Relaxed structures: P-3m1 Ta2C(01-11) on C2/c Nb2O5(100)

3 cells of Ta2C(01-11) on 2 of Nb2O5(100), with [1-101] along [011]; the film is strained by +4.6% and −1.3% in the plane and −0.7% along its normal. The learned potential PET-MAD placed the film on the substrate, for up to three pairs of terminations. DFT then relaxed up to 6 Å on each side of the interface, with the rest of the substrate held and the rest of the film rigid, and the same atoms of each slab alone.

The interface (15 C, 24 Nb, 60 O and 30 Ta atoms), relaxed in r2SCAN+rVV10:
129
Lattice="4.868 5.5447 0 -4.868 5.5447 0 0 0 43.2" pbc="T T F"
O -0.14 2.349 7.348
O -0.14 7.894 7.348
O 0.142 5.122 7.351
O 0.142 10.666 7.351
Nb 1.077 3.539 8.148
O -2.331 4.896 8.131
O 2.537 4.896 8.131
Nb -1.086 6.312 8.149
Nb 3.782 6.312 8.149
O -2.537 7.67 8.133
O 2.331 7.67 8.133
Nb 1.077 9.084 8.148
O -0.515 0.87 9.94
O 0.513 3.641 9.94
O -0.515 6.415 9.94
O 0.513 9.186 9.94
O -2.154 2.777 11.276
O -2.716 5.55 11.276
O 2.152 5.55 11.276
O -2.154 8.322 11.276
Nb 1.184 4.093 11.678
Nb -1.183 6.865 11.677
Nb 3.685 6.865 11.677
Nb 1.184 9.637 11.678
O 0.352 2.2 12.483
O -0.352 4.972 12.483
O 0.352 7.744 12.483
O -0.352 10.517 12.483
O -2.786 3.915 13.575
O 2.082 3.915 13.575
O -2.082 6.687 13.575
O 2.786 6.687 13.575
Nb 1.259 2.033 14.39
Nb -1.259 4.805 14.39
Nb 3.609 4.805 14.39
Nb 1.259 7.578 14.39
O 0.276 0.571 14.773
O -0.276 3.344 14.773
O 0.276 6.116 14.773
O -0.276 8.888 14.773
O 1.948 2.5 16.112
O -1.948 5.272 16.112
O 2.92 5.272 16.112
O 1.948 8.045 16.112
O -0.276 1.657 17.451
O 0.276 4.429 17.451
O -0.276 7.201 17.451
O 0.276 9.974 17.451
Nb 1.259 2.967 17.834
Nb -1.259 5.739 17.834
Nb 3.609 5.739 17.834
Nb 1.259 8.512 17.834
O -2.082 3.858 18.649
O 2.786 3.858 18.649
O -2.786 6.63 18.649
O 2.082 6.63 18.649
O 0.406 2.789 19.732
O 4.482 5.541 19.748
O -0.339 5.577 19.745
O 0.292 8.325 19.76
Nb -1.157 3.709 20.532
Nb -3.742 6.446 20.49
Nb 1.196 6.494 20.558
Nb -1.166 9.267 20.677
O -2.693 5.029 20.899
O 2.742 7.761 20.887
O 2.183 5.019 21.014
O -2.221 7.875 21.401
O 0.47 1.354 22.183
O -0.571 4.031 22.245
O -0.314 9.743 22.239
O 0.71 6.991 22.308
O -1.756 6.087 23.422
Nb -3.009 7.441 23.456
Nb 1.581 6.772 24.04
Nb -1.19 4.321 24.094
O 1.765 8.904 24.076
O -1.815 8.815 24.184
Nb -0.154 10.029 24.242
O 0.497 5.293 24.35
O 0.118 2.778 24.36
O 3.255 5.904 24.384
O -3.842 5.972 24.546
O 0.093 7.463 25.347
Ta 0.083 2.908 26.327
C -1.546 4.393 26.333
Ta -1.637 8.426 26.28
Ta 1.666 8.508 26.311
C -0.029 9.926 26.423
C 1.653 4.3 26.538
Ta 0.116 5.804 26.583
Ta 3.171 5.825 26.588
Ta -3.204 5.858 26.554
Ta -1.583 4.144 28.545
Ta 0.027 9.684 28.555
Ta 1.68 4.105 28.681
C -3.208 5.648 28.742
C 0.044 5.628 28.76
C 3.274 5.648 28.76
Ta -1.581 7.137 28.942
Ta 1.657 7.158 28.944
Ta 0.031 1.586 28.959
Ta -3.213 5.365 30.902
Ta 0.033 5.365 30.902
Ta 3.278 5.365 30.902
C 0.032 1.323 31.099
C -1.59 6.867 31.099
C 1.655 6.867 31.099
Ta -1.59 2.826 31.295
Ta 1.655 2.826 31.295
Ta 0.032 8.371 31.295
Ta 0.032 1.081 33.26
Ta -1.591 6.626 33.26
Ta 1.654 6.626 33.26
C -1.59 2.586 33.451
C 1.655 2.586 33.451
C 0.032 8.131 33.451
Ta -3.213 4.089 33.58
Ta 0.032 4.089 33.58
Ta 3.278 4.089 33.58
Ta -1.592 2.454 35.542
Ta 1.653 2.454 35.542
Ta 0.031 7.998 35.542
Ta -1.589 5.351 35.82
Ta 1.656 5.351 35.82
Ta 0.034 10.896 35.82
C -3.213 3.927 35.856
C 0.032 3.927 35.856
C 3.277 3.927 35.856

The strained slab of P-3m1 Ta2C(01-11) alone (15 C and 30 Ta atoms), relaxed in r2SCAN+rVV10:
45
Lattice="4.868 5.5447 0 -4.868 5.5447 0 0 0 23.04" pbc="T T F"
C -1.558 4.434 6.733
C 1.687 4.434 6.733
C 0.065 9.979 6.733
Ta 0.065 2.97 6.809
Ta -1.558 8.514 6.809
Ta 1.687 8.514 6.809
Ta -3.181 5.886 7.073
Ta 0.065 5.886 7.072
Ta 3.31 5.886 7.073
Ta -1.558 4.203 9.032
Ta 1.688 4.203 9.032
Ta 0.065 9.748 9.032
C -3.181 5.712 9.187
C 0.065 5.712 9.187
C 3.31 5.712 9.187
Ta 0.064 1.681 9.378
Ta -1.558 7.225 9.378
Ta 1.687 7.225 9.378
Ta -3.181 5.447 11.325
Ta 0.065 5.447 11.325
Ta 3.31 5.447 11.325
C 0.064 1.405 11.521
C -1.558 6.95 11.521
C 1.687 6.95 11.521
Ta -1.558 2.909 11.718
Ta 1.687 2.909 11.718
Ta 0.064 8.454 11.718
Ta 0.064 1.164 13.682
Ta -1.559 6.709 13.682
Ta 1.686 6.709 13.682
C -1.558 2.669 13.874
C 1.687 2.669 13.874
C 0.065 8.214 13.874
Ta -3.181 4.172 14.003
Ta 0.064 4.172 14.003
Ta 3.31 4.172 14.003
Ta -1.56 2.537 15.965
Ta 1.685 2.537 15.965
Ta 0.063 8.081 15.965
Ta -1.557 5.434 16.242
Ta 1.688 5.434 16.242
Ta 0.066 10.979 16.242
C -3.182 4.01 16.279
C 0.064 4.01 16.279
C 3.309 4.01 16.279
